Relaxed structures: amorphous Si62Al20B12P6 oxide

A learned potential made each cell by melting and quenching, and DFT then relaxed it at 0 K.

A cell of the glass, with its volume free (Al7B5O67P2Si22), relaxed in r2SCAN+rVV10:
103
Lattice="11.0124 0 0 0 11.0124 0 0 0 11.0124" pbc="T T T"
O 3.856 0.139 0.182
Si 10.299 2.731 0.601
O 1.036 6.053 0.583
O 0.714 3.481 0.728
O 5.047 7.863 0.669
Al 7.129 9.843 0.759
O 9.219 3.937 0.915
O 6.433 3.513 0.955
O 8.242 0.09 1.097
O 1.979 1.283 1.473
O 10.307 1.376 1.496
O 9.481 6.794 1.473
Si 1.065 4.778 1.65
O 9.985 9.379 1.694
Si 9.312 5.227 1.926
O 3.072 7.5 1.881
B 4.411 7.768 1.878
Si 9.576 10.978 1.952
O 2.205 9.912 2.33
Si 6.599 4.132 2.436
O 2.417 4.585 2.434
O 6.733 9.459 2.382
Si 10.073 7.946 2.479
O 7.846 5.173 2.636
O 10.763 4.96 2.657
Si 2.389 0.448 2.802
O 0.636 7.781 2.845
Si 2.125 8.397 2.868
O 5.243 4.663 3.058
O 5.009 8.028 3.078
O 7.145 2.8 3.289
B 5.895 9.057 3.328
O 3.806 0.926 3.354
O 9.809 10.954 3.6
Al 3.606 4.609 3.669
O 9.224 7.729 3.866
O 1.311 0.629 4.036
O 2.727 8.453 4.362
O 5.878 9.635 4.586
Si 0.001 10.982 4.68
P 7.178 2.703 4.813
O 3.244 5.921 4.778
Al 4.258 1.56 4.901
O 3.57 3.242 4.894
O 8.432 1.895 5.134
O 5.942 2.035 5.312
O 7.17 6.64 5.346
Si 8.647 7.376 5.343
O 0.307 9.501 5.376
O 7.434 4.068 5.45
Si 2.948 7.316 5.502
B 5.328 10.157 5.694
O 4.399 0.068 5.875
O 10.565 0.796 5.989
O 8.36 8.834 6.028
Si 6.704 5.358 6.222
O 9.596 6.479 6.283
O 1.442 7.486 6.258
Al 3.676 4.208 6.409
O 5.183 5.051 6.382
Si 9.136 1.294 6.486
O 3.979 7.825 6.622
P 0.77 8.804 6.697
O 2.274 5.092 6.942
O 5.996 9.623 6.969
O 8.115 0.203 7.051
Si 7.67 9.683 7.182
O 1.721 9.699 7.48
O 9.384 2.431 7.557
O 3.673 2.958 7.629
O 10.643 8.441 7.617
O 7.37 5.425 7.702
Al 4.8 8.576 7.909
Al 10.048 6.734 7.958
Si 1.623 4.873 8.344
O 0.729 3.53 8.396
O 9.449 4.709 8.546
B 8.052 4.683 8.594
Si 10.193 3.223 8.691
O 7.977 9.223 8.682
O 0.54 6.132 8.8
O 4.992 1.204 9.048
O 5.606 7.57 9.039
O 3.955 9.765 8.975
Si 4.069 2.551 9.108
Al 2.135 9.609 9.219
O 8.986 7.15 9.287
O 7.499 3.872 9.526
B 8.22 8.188 9.536
O 2.573 5.324 9.611
O 4.909 3.738 9.825
O 1.938 8.044 9.949
Si 4.812 10.878 9.928
O 10.045 2.387 10.048
O 2.788 2.238 10.07
O 1.508 10.932 10.13
Si 1.573 6.521 10.161
O 6.17 10.307 10.435
Si 6.256 4.197 10.521
Si 6.037 7.325 10.549
O 6.335 5.784 10.823
O 7.482 8.205 10.791
Si 2.435 0.934 10.978

A cell of the glass, with its volume free (Al7B3O64P2Si22), relaxed in r2SCAN+rVV10:
98
Lattice="11.1982 0 0 0 11.1982 0 0 0 11.1982" pbc="T T T"
Al 0.188 3.111 0.225
O 10.06 8.584 0.175
O 7.592 10.178 0.284
O 4.853 7.446 0.942
O 1.377 8.292 0.882
O 6.333 1.83 0.992
O 1.193 1.977 1.032
Si 2.754 1.748 1.168
O 7.357 4.385 1.212
O 10.661 4.196 1.331
Si 10.391 5.77 1.337
O 8.865 6.195 1.341
O 5.335 10.309 1.319
O 3.145 0.236 1.715
B 7.667 5.624 1.715
Al 7.039 2.954 2.096
O 4.113 5.224 2.168
O 3.408 2.717 2.259
Al 5.176 6.591 2.42
O 11.135 6.726 2.435
Si 0.928 8.014 2.423
P 4.338 10.802 2.441
O 6.855 6.3 2.53
O 8.308 2.124 2.834
Si 4.154 3.909 3.008
O 0.375 9.475 2.951
O 3.767 9.579 3.097
O 5.807 3.479 3.327
O 2.165 7.582 3.331
O 5.006 0.512 3.413
O 9.911 0.327 3.723
O 4.727 7.334 3.934
Si 10.455 10.052 3.94
Si 3.448 8.239 4.036
Si 8.568 1.238 4.126
O 9.44 8.815 4.256
O 7.41 0.237 4.612
O 3.938 4.013 4.631
Si 5.513 3.675 5.022
Al 5.793 0.639 5.08
O 8.797 2.303 5.329
O 2.998 8.767 5.472
O 10.972 10.051 5.605
O 5.758 2.278 5.686
O 6.304 4.943 5.655
Si 9.948 8.637 5.8
O 0.043 2.178 6.029
O 9.932 4.623 5.997
O 10.715 7.237 6.066
O 4.792 10.966 6.162
Si 9.885 3.001 6.279
O 2.145 0.352 6.382
Al 0.446 0.536 6.453
B 2.94 8.523 6.812
O 8.74 8.869 6.808
Si 10.268 5.898 6.951
Si 6.163 5.665 7.109
Si 3.492 11.025 7.082
O 6.667 7.214 7.317
O 2.653 7.264 7.269
O 4.578 5.572 7.443
O 3.183 9.519 7.684
O 9.313 2.87 7.819
O 9.026 6.472 7.836
O 10.774 0.369 7.93
Si 8.106 7.811 7.885
O 0.122 5.375 8.02
O 6.872 4.734 8.201
Si 3.531 6.413 8.293
O 3.753 0.691 8.46
O 2.669 3.004 8.773
O 2.48 5.397 9.064
O 8.153 8.59 9.274
Si 2.812 1.509 9.441
Si 8.971 2.802 9.362
B 2.129 4.067 9.35
Si 10.969 0.66 9.469
Al 0.715 5.967 9.502
O 4.196 7.215 9.503
O 0.838 7.755 9.482
O 1.371 0.819 9.735
O 7.857 1.698 9.8
Si 6.906 4.665 9.824
O 8.498 4.213 10.016
O 10.401 2.242 10.09
O 5.927 3.357 10.135
O 5.785 0.304 10.305
O 1.101 4.129 10.251
O 10.058 10.891 10.299
O 6.412 6.145 10.372
O 5.689 9.019 10.372
Al 8.961 9.562 10.493
Si 6.44 1.864 10.611
Si 5.32 7.375 10.644
O 3.475 1.804 10.905
Si 0.251 7.971 10.955
O 11.107 6.284 11.108
P 6.13 10.257 11.149

A cell of the glass, with its volume free (Al7B5O65P2Si21), relaxed in r2SCAN+rVV10:
100
Lattice="11.3076 0 0 0 11.3076 0 0 0 11.3076" pbc="T T T"
O 5.589 0.776 0.138
Si 9.267 5.654 0.104
O 2.517 4.263 0.359
Si 4.078 1.175 0.478
O 1.69 9.075 0.574
Al 1.429 10.733 0.726
O 10.424 2.112 0.777
O 7.027 3 0.787
O 3.174 7.043 1.073
O 5.807 7.121 1.182
O 4.229 2.523 1.347
O 3.23 11.25 1.283
Si 2.919 3.43 1.697
O 9.218 5.663 1.728
O 1.809 2.314 1.973
Si 4.442 7.492 1.986
O 0.323 11.006 2.026
Al 0.14 2.639 2.075
O 4.371 9.085 2.368
Al 7.033 3.223 2.475
O 11.228 4.248 2.621
Si 3.797 10.545 2.765
O 3.303 4.375 2.938
Si 9.773 4.783 2.971
O 8.754 3.44 3.058
O 5.962 4.38 3.119
O 9.335 11.248 3.104
O 4.888 0.328 3.246
O 7.181 1.567 3.185
P 10.831 0.051 3.258
O 10.886 1.643 3.45
O 4.525 6.643 3.362
Si 4.612 5.041 3.639
Al 8.98 1.693 3.671
O 6.976 10.232 3.713
O 2.619 10.552 3.807
Si 6.346 0.366 3.952
O 9.747 5.556 4.377
O 8.576 7.884 4.413
O 0.072 10.735 4.525
Al 7.257 8.882 4.666
Al 1.685 11.005 5.183
O 4.498 4.844 5.254
Si 9.026 6.645 5.34
O 8.9 1.634 5.383
O 6.417 0.775 5.531
O 1.685 1.458 5.718
O 6.111 8.646 5.88
O 6.913 3.3 6.001
O 7.74 6.019 6.066
Si 7.525 1.83 6.182
O 10.1 7.13 6.492
Si 3.948 4.505 6.698
O 2.079 10.258 6.671
O 3.391 2.926 6.807
O 4.444 10.489 6.801
P 1.959 2.305 6.92
Al 7.082 4.722 6.917
O 0.998 3.509 7.098
O 2.687 5.451 7.073
Si 5.621 9.43 7.178
O 8.79 8.85 7.392
B 3.197 10.436 7.393
B 9.879 8.014 7.511
O 5.206 4.657 7.741
O 7.824 1.621 7.757
O 6.891 10.137 7.94
Si 1.54 4.806 8.031
B 8.249 9.938 8.036
O 1.817 1.538 8.234
O 4.813 8.437 8.187
O 0.277 5.656 8.467
O 7.456 4.646 8.616
O 10.66 8.048 8.648
O 9.064 10.841 8.662
O 3.121 10.707 8.757
Si 8.698 1.087 8.998
O 2.421 4.317 9.31
Si 6.009 4.395 9.259
O 10.011 1.981 9.368
Si 2.292 0.566 9.484
Si 0.083 6.897 9.525
B 4.901 8.324 9.536
O 5.782 2.894 9.804
O 1.571 7.179 10.093
O 6.137 8.037 10.061
O 7.8 1.176 10.324
O 5.534 5.495 10.346
O 3.814 8.466 10.339
O 3.272 1.469 10.419
O 1.132 0.126 10.481
O 0.604 3.441 10.455
B 1.846 3.979 10.523
Si 10.397 2.879 10.677
O 9.412 4.169 10.791
O 10.495 6.517 10.806
Si 6.578 1.998 10.942
O 7.905 6.389 10.995
Si 6.357 6.753 11.016
Si 2.528 7.937 11.168

A cell of the glass, with its volume free (Al8B4O67P2Si22), relaxed in r2SCAN+rVV10:
103
Lattice="11.356 0 0 0 11.356 0 0 0 11.356" pbc="T T T"
O 2.418 0.242 0.054
Al 2.135 1.923 0.093
Si 8.086 9.909 0.066
Si 6.73 5.617 0.208
O 3.572 2.87 0.344
O 7.633 4.254 0.257
Si 3.736 4.449 0.317
O 5.199 5.101 0.338
O 2.159 7.162 0.37
O 10.701 7.118 0.571
O 9.528 9.611 0.657
O 9.762 2.703 0.778
Al 11.059 8.835 0.97
O 6.893 9.717 1.159
O 7.21 6.671 1.277
O 1.06 2.642 1.515
O 2.934 4.977 1.695
Si 10.809 2.542 1.961
Al 2.275 6.674 1.991
Al 1.639 4.052 2.545
O 8.052 0.065 2.617
O 0.338 8.89 2.599
O 0.841 5.76 2.68
Si 7.328 9.948 2.7
O 10.449 1.235 2.803
O 9.378 6.111 2.927
Al 7.861 6.998 2.851
O 10.808 3.826 2.963
O 2.775 7.941 3.01
O 8.152 8.684 3.245
Si 10.718 5.435 3.322
Si 9.079 0.818 3.571
Si 1.534 8.766 3.657
O 6.077 10.18 3.717
O 6.668 6.462 3.972
O 2.118 3.685 4.119
O 8.403 2.154 4.22
O 4.282 5.219 4.285
O 2.002 10.213 4.291
O 9.488 11.019 4.63
O 6.444 3.983 4.721
Si 5.78 5.495 4.85
O 1.064 7.891 4.946
O 10.854 5.454 4.983
Si 3.028 4.584 5.094
Si 7.697 3.174 5.26
Si 5.846 10.05 5.29
O 3.119 0.918 5.561
O 2.225 5.867 5.649
O 4.288 9.887 5.572
Si 2.874 10.665 5.561
O 8.805 4.313 5.676
O 8.965 6.832 5.806
B 1.415 6.969 5.882
O 6.52 8.694 5.948
B 9.314 10.869 5.944
P 9.681 5.514 6.002
O 6.515 11.317 6.066
O 3.576 3.531 6.218
O 5.636 6.071 6.371
Al 8.211 8.276 6.414
O 7.275 2.423 6.609
O 9.085 9.73 6.589
O 9.426 0.772 6.656
Si 3.493 2.006 6.722
O 2.278 10.212 7.016
O 0.875 7.103 7.112
Si 6.436 1.165 7.16
Al 5.748 7.563 7.215
O 0.144 11.139 7.219
O 4.902 1.571 7.399
O 10.197 5.324 7.404
P 10.478 0.787 7.768
B 1.337 10.694 7.843
O 2.356 1.848 7.865
O 11.1 2.162 7.914
O 7.459 7.623 7.926
Al 0.469 5.709 7.988
O 1.293 4.231 8.053
O 4.754 8.422 8.304
O 7.15 0.732 8.541
Si 1.211 2.745 8.577
O 9.775 0.37 9.062
O 2.858 7.344 9.142
B 3.681 8.47 9.135
O 1.336 10.834 9.154
Si 7.874 7.508 9.512
Si 8.303 0.973 9.635
O 9.446 7.101 9.556
O 0.568 6.251 9.739
O 8.58 2.553 9.862
O 3.379 9.511 9.977
O 1.147 2.486 10.137
O 6.927 6.33 10.092
O 7.689 8.962 10.153
Si 2.171 6.499 10.302
O 2.889 5.049 10.41
Si 2.04 10.296 10.548
O 10.005 4.788 10.62
Si 10.45 6.353 10.585
O 8.004 0.115 10.927
Si 8.977 3.603 11.039
O 0.902 9.43 11.227

A cell of the glass, with its volume free (Al6B4O64P2Si22), relaxed in r2SCAN+rVV10:
98
Lattice="11.034 0 0 0 11.034 0 0 0 11.034" pbc="T T T"
Si 0.21 7.523 0.009
O 7.745 0.984 0.137
Si 0.123 1.124 0.1
O 3.302 0.432 0.448
O 9.948 2.14 0.4
Si 2.792 1.962 0.483
O 5.683 5.234 0.479
Si 6.562 6.562 0.514
Al 5.405 3.566 0.645
Si 9.093 7.623 0.883
O 8.096 6.346 1.055
Si 3.471 9.972 1.083
Si 8.691 1.689 1.329
O 8.5 9.023 1.394
O 0.484 0.435 1.526
O 10.633 7.492 1.544
O 5.933 7.566 1.649
O 2.571 2.564 1.963
O 2.145 9.551 1.963
O 4.692 10.163 2.127
O 5.109 2.832 2.202
O 8.993 0.523 2.325
O 8.211 2.945 2.275
Si 0.987 10.448 2.621
Al 8.853 9.937 2.814
Si 3.738 2.941 3.058
Si 6.304 7.417 3.203
O 10.674 9.592 3.287
O 7.923 7.615 3.501
O 3.584 4.451 3.598
B 8.251 3.029 3.666
O 5.765 5.995 3.718
Si 5.021 10.064 3.692
O 1.485 0.203 3.892
O 5.729 8.667 4.03
O 5.902 0.284 4.201
O 3.451 1.923 4.316
O 8.7 4.163 4.304
O 1.236 8.195 4.401
O 8.244 10.263 4.44
O 7.832 2.005 4.486
Si 4.423 5.507 4.501
O 3.502 6.848 4.619
B 8.572 7.206 4.613
O 3.674 10.033 4.568
O 9.879 7.676 4.774
P 10.9 8.837 4.752
Si 7.363 0.493 4.864
Si 2.133 1.21 4.938
O 0.98 2.23 5.35
O 7.993 6.322 5.449
Si 2.28 7.447 5.448
Si 8.615 4.848 5.802
O 4.824 4.864 5.89
O 10.876 9.738 5.889
O 1.401 6.24 6.018
Si 3.53 9.997 6.18
O 2.508 0.314 6.34
O 9.622 2.697 6.465
O 2.791 8.585 6.503
O 7.269 0.735 6.554
O 9.95 5.372 6.555
Si 0.167 2.546 6.738
O 7.458 4.058 6.757
O 4.841 10.398 6.944
Al 8.074 2.323 7.106
Si 0.447 5.457 7.057
O 0.876 3.926 7.209
Al 5.836 4.941 7.282
O 0.433 1.428 7.823
O 6.183 6.548 7.766
Al 6.347 10.602 7.763
O 7.127 9.086 8.048
Al 2.008 0.829 8.093
O 3.165 2.058 8.423
O 0.734 6.229 8.443
O 5.066 3.927 8.466
Si 6.281 7.859 8.677
O 8.125 2.094 8.85
O 4.848 8.619 8.985
O 1.933 10.375 8.972
Si 3.691 3.409 9.068
O 6.212 0.607 9.219
O 2.621 4.599 9.284
O 3.104 7.157 9.381
Si 1.959 6.04 9.504
B 3.836 8.232 9.795
B 0.922 10.021 9.797
P 7.115 1.627 9.904
O 10.935 10.925 10.127
O 6.726 7.36 10.167
O 9.731 7.537 10.386
O 0.967 8.816 10.447
O 6.451 2.838 10.505
O 1.408 2.023 10.692
O 3.889 2.974 10.753
O 1.199 6.246 10.92
O 3.682 8.842 11.019
